Relaxed structures: P4mm PbTiO3(210) on I4/mcm KN3(001)

2 cells of PbTiO3(210) on 2 of KN3(001), with [001] along [1-10]; the film is strained by +3.6% and −1.6% in the plane and −0.3% along its normal. The learned potential PET-MAD placed the film on the substrate, for up to three pairs of terminations. DFT then relaxed up to 6 Å on each side of the interface, with the rest of the substrate held and the rest of the film rigid, and the same atoms of each slab alone.

The interface (24 K, 72 N, 66 O, 22 Pb and 22 Ti atoms), relaxed in r2SCAN+rVV10:
206
Lattice="6.0584 6.0584 0 -6.0584 6.0584 0 0 0 53.76" pbc="T T F"
N 0.84 2.202 6.794
N 0.008 3.033 6.785
N -0.828 3.86 6.78
N 0.84 8.26 6.794
N 0.008 9.091 6.785
N -0.828 9.919 6.78
K -0.003 0.003 8.206
K -3.022 3.035 8.209
K -0.003 6.061 8.206
K -3.022 9.093 8.209
N -0.829 2.196 9.921
N -0.001 3.029 9.917
N 0.827 3.861 9.917
N -0.829 8.254 9.921
N -0.001 9.087 9.917
N 0.827 9.92 9.917
N -2.197 5.228 10
N 3.862 5.228 10
N -3.026 6.061 10.01
N 3.033 6.061 10.01
N -3.857 6.891 10.006
N 2.201 6.891 10.006
K 0 0.005 11.722
K -3.031 3.033 11.724
K 3.028 3.033 11.724
K 0 6.063 11.722
N 0.836 2.193 13.466
N 0 3.029 13.466
N -0.836 3.865 13.466
N -3.865 5.223 13.466
N 2.193 5.223 13.466
N -3.029 6.058 13.466
N 3.029 6.058 13.466
N -2.193 6.894 13.466
N 3.865 6.894 13.466
N 0.836 8.252 13.466
N 0 9.088 13.466
N -0.836 9.923 13.466
K 0 0 15.193
K -3.029 3.029 15.193
K 3.029 3.029 15.193
K 0 6.058 15.193
N -0.836 2.193 16.919
N 0 3.029 16.919
N 0.836 3.865 16.919
N -2.193 5.223 16.919
N 3.865 5.223 16.919
N -3.029 6.058 16.919
N 3.029 6.058 16.919
N -3.865 6.894 16.919
N 2.193 6.894 16.919
N -0.836 8.252 16.919
N 0 9.088 16.919
N 0.836 9.923 16.919
K 0 0 18.646
K -3.029 3.029 18.646
K 3.029 3.029 18.646
K 0 6.058 18.646
N 0.836 2.193 20.373
N 0 3.029 20.373
N -0.836 3.865 20.373
N -3.865 5.223 20.373
N 2.193 5.223 20.373
N -3.029 6.058 20.373
N 3.029 6.058 20.373
N -2.193 6.894 20.373
N 3.865 6.894 20.373
N 0.836 8.252 20.373
N 0 9.088 20.373
N -0.836 9.923 20.373
K -3.027 3.058 22.032
K 0.008 6.035 22.038
K 0.001 0.002 22.201
K -3.036 9.073 22.22
N -0.856 2.302 23.655
N 2.293 6.891 23.69
N -0.718 8.223 23.695
N 0.109 9.057 23.736
N -0.025 3.12 23.777
N 3.097 6.034 23.78
N 0.922 9.906 23.822
N 0.823 3.926 23.937
N 3.894 5.18 23.871
N -2.156 5.277 23.902
N -3.023 6.076 23.886
N -3.885 6.872 23.88
K 0.228 6.179 25.413
K 3.022 9.035 25.476
K 1.034 2.032 26.212
K -0.944 10.102 26.157
N -2.271 7.339 26.506
N 4.715 6.893 26.674
N 3.61 6.551 26.813
N -2.312 6.247 26.858
N 2.483 6.213 26.943
N -2.34 5.099 27.221
O 1.406 8.756 27.638
O 0.026 6.113 28.422
O -4.447 7.39 28.703
Ti 1.437 7.382 28.674
O -1.328 10.591 28.756
Ti -1.118 4.809 28.868
O -0.38 3.251 29.253
Pb -4.828 5.206 29.397
Pb -1.737 8.461 29.509
O 2.892 6.653 29.616
Ti 1.113 2.228 30.169
Ti 4.183 5.454 30.221
O 2.356 3.537 30.316
O -2.151 5.148 30.276
O 0.735 8.104 30.293
O -0.492 0.528 30.439
Pb -2.08 2.662 31.309
O -4.001 6.907 31.264
O -1.05 9.91 31.267
Pb 1.018 5.694 31.373
Ti 0.448 8.992 32.03
O 1.712 10.226 31.986
O 0.163 2.697 32.058
O 3.239 5.685 32.099
Ti -2.566 6.007 32.095
O -1.287 7.21 32.087
Pb 0.301 0.343 32.916
Pb 3.331 3.366 32.932
O -1.625 4.469 32.928
O 1.428 7.488 32.91
Ti -0.131 3.554 33.803
O 1.163 4.764 33.805
O -3.403 6.291 33.807
Ti 2.898 6.583 33.803
O 4.192 7.793 33.805
O -0.374 9.32 33.807
O 0.827 2.05 34.668
Pb -3.363 3.982 34.669
O 3.857 5.079 34.668
Pb -0.334 7.011 34.669
O -0.979 3.868 35.543
O 2.05 6.897 35.543
Ti -3.766 7.189 35.539
O -2.472 8.399 35.541
Ti -0.737 10.219 35.539
O 0.557 11.428 35.541
Pb -0.94 1.558 36.405
Pb 2.09 4.588 36.405
O -2.808 5.685 36.405
O 0.222 8.714 36.405
O 1.444 1.444 37.28
O 4.473 4.474 37.28
Ti -1.343 4.766 37.276
O -0.049 5.976 37.278
Ti 1.687 7.795 37.276
O 2.981 9.005 37.278
O -0.384 3.261 38.141
Pb -4.574 5.193 38.142
O 2.645 6.291 38.141
Pb -1.545 8.223 38.142
Ti 1.081 2.343 39.012
O 2.375 3.553 39.014
O -2.191 5.079 39.016
Ti 4.11 5.372 39.012
O 5.404 6.582 39.014
O 0.838 8.109 39.016
Pb -2.151 2.77 39.878
Pb 0.878 5.799 39.878
O -4.019 6.896 39.878
O -0.99 9.926 39.878
Ti -2.554 5.978 40.749
Ti 0.475 9.007 40.749
O 0.232 2.656 40.753
O 3.261 5.685 40.753
O -1.26 7.188 40.751
O 1.769 10.217 40.751
Pb 0.272 0.347 41.615
Pb 3.301 3.376 41.615
O -1.596 4.473 41.614
O 1.433 7.502 41.614
O 1.138 4.795 42.429
O 4.167 7.824 42.429
Ti -0.079 3.541 42.472
O -3.384 6.263 42.513
Ti 2.95 6.57 42.472
O -0.354 9.292 42.513
Pb -3.377 3.958 43.208
Pb -0.348 6.987 43.208
O 0.847 2.063 43.275
O 3.877 5.092 43.275
O -0.97 3.899 44.178
O 2.059 6.928 44.178
Ti -3.886 7.262 44.294
O -2.464 8.403 44.345
Ti -0.857 10.291 44.294
O 0.565 11.432 44.345
O -2.892 5.817 45.353
O 0.137 8.846 45.353
Pb -0.896 1.786 45.711
Ti -1.297 4.815 45.743
Pb 2.133 4.816 45.711
Ti 1.732 7.844 45.743
O -0.229 6.279 45.848
O 2.8 9.308 45.848
O 1.366 1.505 45.909
O 4.395 4.535 45.909
Pb -4.698 5.062 46.499
Pb -1.668 8.091 46.499
O -0.706 3.665 46.935
O 2.323 6.694 46.935

The strained slab of P4mm PbTiO3(210) alone (66 O, 22 Pb and 22 Ti atoms), relaxed in r2SCAN+rVV10:
110
Lattice="6.0584 6.0584 0 -6.0584 6.0584 0 0 0 32" pbc="T T F"
O -0.881 5.847 6.562
O -3.002 3.142 6.811
O -1.354 10.393 7.218
Ti -1.528 4.444 7.307
O -4.223 7.583 7.281
Ti 1.983 7.859 7.301
Pb -1.825 8.142 7.784
Pb -4.807 5.445 7.897
O 2.768 6.409 7.854
O -0.266 3.357 8.022
O 0.922 8.27 8.646
Ti 1.206 2.398 8.732
Ti 4.185 5.191 8.653
O -2.314 5.085 8.825
O 2.485 3.645 8.911
O 5.466 6.492 8.86
Pb 0.999 5.705 9.792
O -4.044 6.914 9.778
O -1.001 9.893 9.781
Pb -1.996 2.601 9.871
O -1.276 7.178 10.494
O 0.21 2.671 10.587
O 3.202 5.721 10.584
Ti -2.569 5.98 10.562
Ti 0.456 9.032 10.577
O 1.706 10.256 10.572
Pb 0.307 0.319 11.401
Pb 3.332 3.375 11.419
O -1.612 4.447 11.41
O 1.415 7.498 11.381
Ti -0.128 3.554 12.3
O 1.166 4.764 12.302
O -3.399 6.291 12.304
Ti 2.902 6.583 12.3
O 4.196 7.793 12.302
O -0.37 9.32 12.304
O 0.831 2.05 13.165
Pb -3.36 3.981 13.166
O 3.86 5.079 13.165
Pb -0.33 7.011 13.166
O -0.976 3.868 14.041
O 2.053 6.897 14.041
Ti -3.763 7.189 14.037
O -2.469 8.399 14.039
Ti -0.733 10.218 14.037
O 0.561 11.428 14.039
Pb -0.936 1.558 14.903
Pb 2.093 4.587 14.903
O -2.804 5.685 14.902
O 0.225 8.714 14.902
Ti -1.339 4.766 15.773
O -0.045 5.976 15.775
O -4.611 7.503 15.777
Ti 1.69 7.795 15.773
O 2.984 9.005 15.775
O -1.582 10.532 15.777
O -0.381 3.261 16.639
Pb -4.571 5.193 16.639
O 2.648 6.291 16.639
Pb -1.542 8.222 16.639
Ti 1.084 2.342 17.51
O 2.378 3.552 17.512
O -2.188 5.079 17.514
Ti 4.113 5.372 17.51
O 5.407 6.582 17.512
O 0.841 8.108 17.514
Pb -2.148 2.77 18.376
Pb 0.881 5.799 18.376
O -4.016 6.896 18.375
O -0.987 9.926 18.375
Ti -2.551 5.978 19.246
O -1.257 7.187 19.248
Ti 0.478 9.007 19.246
O 1.772 10.217 19.248
O 0.236 2.656 19.25
O 3.265 5.685 19.25
Pb 0.276 0.346 20.112
Pb 3.305 3.376 20.112
O -1.593 4.473 20.111
O 1.437 7.502 20.111
O 1.141 4.795 20.926
O 4.17 7.824 20.926
Ti -0.076 3.54 20.969
O -3.38 6.263 21.011
Ti 2.953 6.57 20.969
O -0.351 9.292 21.011
Pb -3.374 3.958 21.705
Pb -0.344 6.987 21.705
O 0.851 2.063 21.772
O 3.88 5.092 21.772
O -0.967 3.899 22.675
O 2.062 6.928 22.675
Ti -3.883 7.262 22.791
O -2.461 8.403 22.842
Ti -0.854 10.291 22.791
O 0.568 11.432 22.842
O -2.889 5.817 23.851
O 0.14 8.846 23.851
Pb -0.893 1.786 24.209
Ti -1.294 4.814 24.24
Pb 2.136 4.816 24.209
Ti 1.736 7.844 24.24
O -0.225 6.279 24.346
O 2.804 9.308 24.346
O 1.369 1.505 24.407
O 4.399 4.534 24.407
Pb -4.694 5.062 24.996
Pb -1.665 8.091 24.996
O -0.703 3.665 25.432
O 2.326 6.694 25.432

The strained slab of P4mm PbTiO3(210) alone (66 O, 22 Pb and 22 Ti atoms), relaxed in r2SCAN+rVV10:
110
Lattice="6.0584 6.0584 0 -6.0584 6.0584 0 0 0 32" pbc="T T F"
O -2.193 9.58 6.69
O 0.557 0.675 6.847
Pb -1.093 5.744 7.143
Pb 2.253 8.671 7.16
O -1.475 2.642 7.801
O 1.679 5.712 7.766
O -2.871 7.044 7.835
O 0.421 10.242 7.834
Pb 1.942 3.374 7.864
Ti -4.357 5.975 7.94
Ti -1.047 9.181 7.95
Pb 4.806 6.514 8.208
O -3.122 4.467 8.301
O -0.209 7.515 8.271
O -0.572 4.946 9.301
Ti 1.241 6.467 9.333
O 2.351 7.939 9.336
Ti -1.741 3.555 9.406
O -2.072 9.43 9.475
O -5.117 6.33 9.57
O -0.879 2.15 10.37
O 2.144 5.214 10.415
Pb -2.068 7.051 10.438
Pb 1.002 9.985 10.506
O -2.746 3.989 11.13
Ti 0.577 1.231 11.238
O 1.856 2.426 11.245
Ti 3.589 4.261 11.221
O 0.244 7.016 11.172
O 4.854 5.471 11.264
Pb 0.406 4.69 12.046
Pb 3.441 7.662 12.027
O -4.55 5.761 12.11
O -1.524 8.808 12.09
O -0.299 1.515 12.941
O 2.73 4.544 12.941
Ti -3.085 4.836 12.937
O -1.791 6.046 12.939
Ti -0.056 7.865 12.937
O 1.238 9.075 12.939
O -2.127 3.332 13.803
O 0.902 6.361 13.803
Pb -3.288 8.293 13.803
Pb -0.259 11.322 13.803
Ti -0.662 2.413 14.674
O 0.632 3.623 14.676
O -3.934 5.15 14.678
Ti 2.367 5.442 14.674
O 3.661 6.652 14.676
O -0.905 8.179 14.678
O 0.296 0.908 15.539
O 3.325 3.938 15.539
Pb -0.865 5.87 15.54
Pb 2.164 8.899 15.54
O -1.511 2.727 16.414
O 1.519 5.756 16.414
Ti -4.297 6.048 16.41
O -3.003 7.258 16.412
Ti -1.268 9.077 16.41
O 0.026 10.287 16.412
Pb 1.558 3.446 17.276
O -3.339 4.544 17.276
Pb 4.588 6.475 17.276
O -0.31 7.573 17.276
Ti -1.874 3.625 18.147
O -0.58 4.835 18.149
Ti 1.156 6.654 18.147
O 2.45 7.864 18.149
O -5.146 6.362 18.151
O -2.116 9.391 18.151
O -0.915 2.12 19.012
O 2.114 5.149 19.012
Pb -2.077 7.081 19.013
Pb 0.953 10.11 19.013
Ti 0.55 1.201 19.883
O 1.844 2.411 19.885
O -2.722 3.938 19.887
Ti 3.579 4.231 19.883
O 4.873 5.44 19.885
O 0.307 6.967 19.887
Pb 0.371 4.642 20.779
O -4.579 5.729 20.782
Pb 3.4 7.671 20.779
O -1.55 8.758 20.782
O -0.297 1.497 21.594
O 2.732 4.526 21.594
Ti -3.056 4.798 21.61
O -1.834 6.052 21.65
Ti -0.027 7.827 21.61
O 1.195 9.082 21.65
O -2.166 3.307 22.403
O 0.863 6.336 22.403
Pb -3.38 8.365 22.383
Pb -0.351 11.394 22.383
O 0.564 3.775 23.292
O 3.593 6.804 23.292
Ti -0.694 2.489 23.484
O -3.857 5.133 23.457
Ti 2.336 5.518 23.484
O -0.828 8.162 23.457
O 0.365 1.014 24.202
O 3.394 4.043 24.202
Pb -0.682 5.601 24.292
Pb 2.348 8.63 24.292
O -1.558 3.035 24.935
Ti -4.383 6.098 24.877
O 1.471 6.065 24.935
Ti -1.353 9.127 24.877
O -3.052 7.152 25.303
O -0.023 10.181 25.303
